Relaxed structures from a DFT study of Mo(HBr)(NH)Br adsorbed on Mo/N-terminated β-Mo2N(001)

They can include metastable forms and reference structures, such as a clean host or a free molecule. Learned potentials proposed many of the starting structures, and made any amorphous part.

A slab (Br2H2Mo73N37), relaxed in rev-vdW-DF2 with the first 72 atoms held:
114
Lattice="12.0037 0 0 -3.0009 9.0027 0 0 0 27.5" pbc="T T F"
Mo 1.511 1.5 6
Mo 7.512 1.5 6
Mo -1.49 4.501 6
Mo 4.511 4.501 6
Mo 1.51 7.502 6
Mo 7.512 7.502 6
N 0.01 0 6.094
N 6.012 0 6.094
N 3.011 3.001 6.094
N 9.013 3.001 6.094
N 0.01 6.002 6.094
N 6.012 6.002 6.094
Mo 4.511 1.5 6.189
Mo 10.513 1.5 6.189
Mo 1.511 4.501 6.189
Mo 7.512 4.501 6.189
Mo -1.49 7.502 6.189
Mo 4.511 7.502 6.189
Mo 3.011 0 7.997
Mo 9.013 0 7.997
Mo 0.01 3.001 7.997
Mo 6.012 3.001 7.997
Mo 3.011 6.002 7.997
Mo 9.013 6.002 7.997
N 1.511 1.5 8.091
N 7.512 1.5 8.091
N -1.49 4.501 8.091
N 4.511 4.501 8.091
N 1.51 7.502 8.091
N 7.512 7.502 8.091
Mo 0.01 0 8.185
Mo 6.012 0 8.185
Mo 3.011 3.001 8.185
Mo 9.013 3.001 8.185
Mo 0.01 6.002 8.185
Mo 6.012 6.002 8.185
Mo 4.511 1.5 9.993
Mo 10.513 1.5 9.993
Mo 1.511 4.501 9.993
Mo 7.512 4.501 9.993
Mo -1.49 7.502 9.993
Mo 4.511 7.502 9.993
N 3.011 0 10.088
N 9.013 0 10.088
N 0.01 3.001 10.088
N 6.012 3.001 10.088
N 3.011 6.002 10.088
N 9.013 6.002 10.088
Mo 1.511 1.5 10.182
Mo 7.512 1.5 10.182
Mo -1.49 4.501 10.182
Mo 4.511 4.501 10.182
Mo 1.51 7.502 10.182
Mo 7.512 7.502 10.182
Mo 0.01 0 11.99
Mo 6.012 0 11.99
Mo 3.011 3.001 11.99
Mo 9.013 3.001 11.99
Mo 0.01 6.002 11.99
Mo 6.012 6.002 11.99
N 4.511 1.5 12.084
N 10.513 1.5 12.084
N 1.511 4.501 12.084
N 7.512 4.501 12.084
N -1.49 7.502 12.084
N 4.511 7.502 12.084
Mo 3.011 0 12.178
Mo 9.013 0 12.178
Mo 0.01 3.001 12.178
Mo 6.012 3.001 12.178
Mo 3.011 6.002 12.178
Mo 9.013 6.002 12.178
N 9.015 2.998 14.029
Mo -1.473 4.476 14.036
N 0.009 6.002 14.047
N 6.012 6.013 14.041
N -2.977 8.995 14.049
N 5.993 0.008 14.057
Mo 7.509 1.534 14.148
N 3.015 3.007 14.064
Mo 7.492 7.511 14.104
Mo 1.525 1.488 14.165
Mo 4.544 4.503 14.168
Mo 7.487 4.456 14.25
Mo 1.492 7.507 14.17
Mo -1.425 7.565 14.232
Mo 4.482 1.487 14.258
Mo 10.502 1.483 14.26
Mo 1.504 4.5 14.263
Mo 4.513 7.532 14.251
Mo 0.022 0.032 16.043
Mo 0.008 3.008 15.961
Mo 0.049 6.037 16.049
Mo 2.994 6.003 15.968
Mo 0.005 9.001 15.989
Mo 3.006 8.994 16.046
Mo 6.017 8.998 15.974
Mo 2.965 3.005 16.058
Mo 6.077 3.094 16.065
N -1.434 4.501 16.142
Mo 6 5.948 16.102
Mo 8.935 2.997 16.176
Mo 8.937 5.898 16.154
N 7.51 7.554 16.217
N 7.478 1.459 16.289
N 4.448 4.488 16.293
N 1.517 1.492 16.355
N 1.516 7.526 16.362
Mo 7.823 4.783 18.001
N 8.916 3.229 18.166
Br 5.867 6.313 18.741
H 9.241 2.677 18.965
Br 9.024 5.54 20.37
H 7.945 6.13 21.137

A slab (Br2H2Mo73N37), relaxed in rev-vdW-DF2 with the first 72 atoms held:
114
Lattice="12.0037 0 0 -3.0009 9.0027 0 0 0 27.5" pbc="T T F"
Mo 1.511 1.5 6
Mo 7.512 1.5 6
Mo -1.49 4.501 6
Mo 4.511 4.501 6
Mo 1.51 7.502 6
Mo 7.512 7.502 6
N 0.01 0 6.094
N 6.012 0 6.094
N 3.011 3.001 6.094
N 9.013 3.001 6.094
N 0.01 6.002 6.094
N 6.012 6.002 6.094
Mo 4.511 1.5 6.189
Mo 10.513 1.5 6.189
Mo 1.511 4.501 6.189
Mo 7.512 4.501 6.189
Mo -1.49 7.502 6.189
Mo 4.511 7.502 6.189
Mo 3.011 0 7.997
Mo 9.013 0 7.997
Mo 0.01 3.001 7.997
Mo 6.012 3.001 7.997
Mo 3.011 6.002 7.997
Mo 9.013 6.002 7.997
N 1.511 1.5 8.091
N 7.512 1.5 8.091
N -1.49 4.501 8.091
N 4.511 4.501 8.091
N 1.51 7.502 8.091
N 7.512 7.502 8.091
Mo 0.01 0 8.185
Mo 6.012 0 8.185
Mo 3.011 3.001 8.185
Mo 9.013 3.001 8.185
Mo 0.01 6.002 8.185
Mo 6.012 6.002 8.185
Mo 4.511 1.5 9.993
Mo 10.513 1.5 9.993
Mo 1.511 4.501 9.993
Mo 7.512 4.501 9.993
Mo -1.49 7.502 9.993
Mo 4.511 7.502 9.993
N 3.011 0 10.088
N 9.013 0 10.088
N 0.01 3.001 10.088
N 6.012 3.001 10.088
N 3.011 6.002 10.088
N 9.013 6.002 10.088
Mo 1.511 1.5 10.182
Mo 7.512 1.5 10.182
Mo -1.49 4.501 10.182
Mo 4.511 4.501 10.182
Mo 1.51 7.502 10.182
Mo 7.512 7.502 10.182
Mo 0.01 0 11.99
Mo 6.012 0 11.99
Mo 3.011 3.001 11.99
Mo 9.013 3.001 11.99
Mo 0.01 6.002 11.99
Mo 6.012 6.002 11.99
N 4.511 1.5 12.084
N 10.513 1.5 12.084
N 1.511 4.501 12.084
N 7.512 4.501 12.084
N -1.49 7.502 12.084
N 4.511 7.502 12.084
Mo 3.011 0 12.178
Mo 9.013 0 12.178
Mo 0.01 3.001 12.178
Mo 6.012 3.001 12.178
Mo 3.011 6.002 12.178
Mo 9.013 6.002 12.178
N 0.005 0.003 14.042
Mo 1.432 1.575 14.047
N 3.007 3.014 14.04
N 9.018 3.012 14.047
Mo 7.514 1.495 14.098
N 0.009 6.024 14.051
N 6.029 5.983 14.063
N 3.014 8.984 14.061
Mo 4.557 1.534 14.235
Mo 4.568 4.447 14.171
Mo -1.472 4.531 14.176
Mo -1.546 7.449 14.247
Mo 1.512 7.513 14.171
Mo 4.515 7.489 14.246
Mo 7.54 7.468 14.161
Mo 10.507 1.514 14.255
Mo 1.493 4.512 14.273
Mo 7.551 4.522 14.255
Mo 11.948 0.007 16.036
Mo 2.911 0.096 16
Mo -0.009 3 15.986
Mo 2.989 3.022 16.026
Mo 9.035 3.004 16.043
Mo 3.107 5.946 15.987
Mo 9.008 5.988 15.998
Mo 6.019 8.945 15.961
Mo 5.932 2.831 16.098
Mo -0.027 5.998 16.124
Mo 5.987 5.996 16.055
Mo 6 0.077 16.151
N 7.648 1.466 16.219
N 1.435 1.542 16.251
N 10.491 4.496 16.337
N 1.694 7.318 16.343
N 7.526 7.459 16.349
N 4.56 4.419 16.362
N 5.39 1.33 17.709
Mo 1.1 8.65 17.862
H 6.077 1.419 18.475
Br -0.005 6.424 18.829
Br 3.016 1.047 19.918
H 2.166 0.002 20.45

A slab (Br2H2Mo73N37), relaxed in rev-vdW-DF2 with the first 72 atoms held:
114
Lattice="12.0037 0 0 -3.0009 9.0027 0 0 0 27.5" pbc="T T F"
Mo 1.511 1.5 6
Mo 7.512 1.5 6
Mo -1.49 4.501 6
Mo 4.511 4.501 6
Mo 1.51 7.502 6
Mo 7.512 7.502 6
N 0.01 0 6.094
N 6.012 0 6.094
N 3.011 3.001 6.094
N 9.013 3.001 6.094
N 0.01 6.002 6.094
N 6.012 6.002 6.094
Mo 4.511 1.5 6.189
Mo 10.513 1.5 6.189
Mo 1.511 4.501 6.189
Mo 7.512 4.501 6.189
Mo -1.49 7.502 6.189
Mo 4.511 7.502 6.189
Mo 3.011 0 7.997
Mo 9.013 0 7.997
Mo 0.01 3.001 7.997
Mo 6.012 3.001 7.997
Mo 3.011 6.002 7.997
Mo 9.013 6.002 7.997
N 1.511 1.5 8.091
N 7.512 1.5 8.091
N -1.49 4.501 8.091
N 4.511 4.501 8.091
N 1.51 7.502 8.091
N 7.512 7.502 8.091
Mo 0.01 0 8.185
Mo 6.012 0 8.185
Mo 3.011 3.001 8.185
Mo 9.013 3.001 8.185
Mo 0.01 6.002 8.185
Mo 6.012 6.002 8.185
Mo 4.511 1.5 9.993
Mo 10.513 1.5 9.993
Mo 1.511 4.501 9.993
Mo 7.512 4.501 9.993
Mo -1.49 7.502 9.993
Mo 4.511 7.502 9.993
N 3.011 0 10.088
N 9.013 0 10.088
N 0.01 3.001 10.088
N 6.012 3.001 10.088
N 3.011 6.002 10.088
N 9.013 6.002 10.088
Mo 1.511 1.5 10.182
Mo 7.512 1.5 10.182
Mo -1.49 4.501 10.182
Mo 4.511 4.501 10.182
Mo 1.51 7.502 10.182
Mo 7.512 7.502 10.182
Mo 0.01 0 11.99
Mo 6.012 0 11.99
Mo 3.011 3.001 11.99
Mo 9.013 3.001 11.99
Mo 0.01 6.002 11.99
Mo 6.012 6.002 11.99
N 4.511 1.5 12.084
N 10.513 1.5 12.084
N 1.511 4.501 12.084
N 7.512 4.501 12.084
N -1.49 7.502 12.084
N 4.511 7.502 12.084
Mo 3.011 0 12.178
Mo 9.013 0 12.178
Mo 0.01 3.001 12.178
Mo 6.012 3.001 12.178
Mo 3.011 6.002 12.178
Mo 9.013 6.002 12.178
N -0.005 0.018 14.045
N 3.023 8.98 14.05
Mo 1.543 1.496 14.12
N 3.025 2.987 14.052
N 9.009 3.005 14.05
Mo -1.503 4.536 14.13
N -0.004 6.01 14.06
N 6.008 5.998 14.054
Mo 7.521 1.492 14.153
Mo 10.459 1.458 14.249
Mo 1.519 4.502 14.242
Mo 4.498 4.481 14.159
Mo 1.497 7.486 14.153
Mo 7.499 7.514 14.151
Mo 4.511 1.481 14.253
Mo 7.513 4.507 14.258
Mo -1.488 7.518 14.252
Mo 4.554 7.534 14.254
Mo 6.008 0.043 16.039
Mo 9.021 0.011 15.98
Mo 6.016 3.001 15.983
Mo 8.975 2.998 16.044
Mo 3.028 6.014 16.038
Mo 6.053 6.008 16.048
Mo 9.013 6.009 15.981
Mo 0.012 9.001 15.979
Mo 9.015 8.961 16.036
Mo 0 3.007 16.056
Mo 2.9 3.098 16.14
Mo 0.112 5.912 16.115
N 1.526 1.442 16.243
N 7.52 1.491 16.348
N 4.576 4.481 16.268
N 10.45 4.536 16.255
N 1.509 7.548 16.268
N 7.503 7.518 16.346
Mo 1.521 4.395 17.941
N 0.136 3.126 18.071
Br 3.189 6.208 18.672
H -0.461 2.691 18.779
Br 1.696 3.639 20.644
H 2.469 4.702 21.241

A slab (Br2H2Mo73N37), relaxed in rev-vdW-DF2 with the first 72 atoms held:
114
Lattice="12.0037 0 0 -3.0009 9.0027 0 0 0 27.5" pbc="T T F"
Mo 1.511 1.5 6
Mo 7.512 1.5 6
Mo -1.49 4.501 6
Mo 4.511 4.501 6
Mo 1.51 7.502 6
Mo 7.512 7.502 6
N 0.01 0 6.094
N 6.012 0 6.094
N 3.011 3.001 6.094
N 9.013 3.001 6.094
N 0.01 6.002 6.094
N 6.012 6.002 6.094
Mo 4.511 1.5 6.189
Mo 10.513 1.5 6.189
Mo 1.511 4.501 6.189
Mo 7.512 4.501 6.189
Mo -1.49 7.502 6.189
Mo 4.511 7.502 6.189
Mo 3.011 0 7.997
Mo 9.013 0 7.997
Mo 0.01 3.001 7.997
Mo 6.012 3.001 7.997
Mo 3.011 6.002 7.997
Mo 9.013 6.002 7.997
N 1.511 1.5 8.091
N 7.512 1.5 8.091
N -1.49 4.501 8.091
N 4.511 4.501 8.091
N 1.51 7.502 8.091
N 7.512 7.502 8.091
Mo 0.01 0 8.185
Mo 6.012 0 8.185
Mo 3.011 3.001 8.185
Mo 9.013 3.001 8.185
Mo 0.01 6.002 8.185
Mo 6.012 6.002 8.185
Mo 4.511 1.5 9.993
Mo 10.513 1.5 9.993
Mo 1.511 4.501 9.993
Mo 7.512 4.501 9.993
Mo -1.49 7.502 9.993
Mo 4.511 7.502 9.993
N 3.011 0 10.088
N 9.013 0 10.088
N 0.01 3.001 10.088
N 6.012 3.001 10.088
N 3.011 6.002 10.088
N 9.013 6.002 10.088
Mo 1.511 1.5 10.182
Mo 7.512 1.5 10.182
Mo -1.49 4.501 10.182
Mo 4.511 4.501 10.182
Mo 1.51 7.502 10.182
Mo 7.512 7.502 10.182
Mo 0.01 0 11.99
Mo 6.012 0 11.99
Mo 3.011 3.001 11.99
Mo 9.013 3.001 11.99
Mo 0.01 6.002 11.99
Mo 6.012 6.002 11.99
N 4.511 1.5 12.084
N 10.513 1.5 12.084
N 1.511 4.501 12.084
N 7.512 4.501 12.084
N -1.49 7.502 12.084
N 4.511 7.502 12.084
Mo 3.011 0 12.178
Mo 9.013 0 12.178
Mo 0.01 3.001 12.178
Mo 6.012 3.001 12.178
Mo 3.011 6.002 12.178
Mo 9.013 6.002 12.178
N 3.022 3.016 14.043
N 6.031 6.017 14.05
N -2.975 8.995 14.029
N 3.012 8.997 14.046
Mo 1.51 1.529 14.079
Mo 7.477 1.545 14.06
N 9.005 3.001 14.067
Mo 4.487 4.518 14.13
N 0.007 5.994 14.067
Mo 4.542 1.515 14.244
Mo 10.464 4.498 14.21
Mo 4.463 7.448 14.229
Mo 1.523 7.497 14.165
Mo 7.534 7.492 14.227
Mo 10.569 1.514 14.252
Mo 1.504 4.499 14.265
Mo 7.524 4.493 14.276
Mo -1.513 7.471 14.268
Mo 3.057 0.01 15.94
Mo 0.046 3.03 15.973
Mo 3.062 2.986 16.039
Mo 5.981 2.998 15.962
Mo 5.915 5.933 16.046
Mo 2.993 6 15.973
Mo 2.99 8.939 16.043
Mo 0.144 0.143 16.129
Mo 9.04 0.075 16.093
Mo 9.144 2.846 16.126
Mo 0.002 6.007 16.054
Mo 9.022 6.018 16.079
N 7.391 1.525 16.175
N 1.593 1.546 16.271
N 4.452 4.486 16.338
N -1.467 4.48 16.352
N 7.298 7.341 16.408
N 1.486 7.475 16.354
N 9.568 1.334 17.703
Mo 7.802 8.632 17.929
H 8.805 1.375 18.4
Br 8.935 6.372 18.798
Br 11.672 0.957 20.146
H -2.545 8.905 20.744
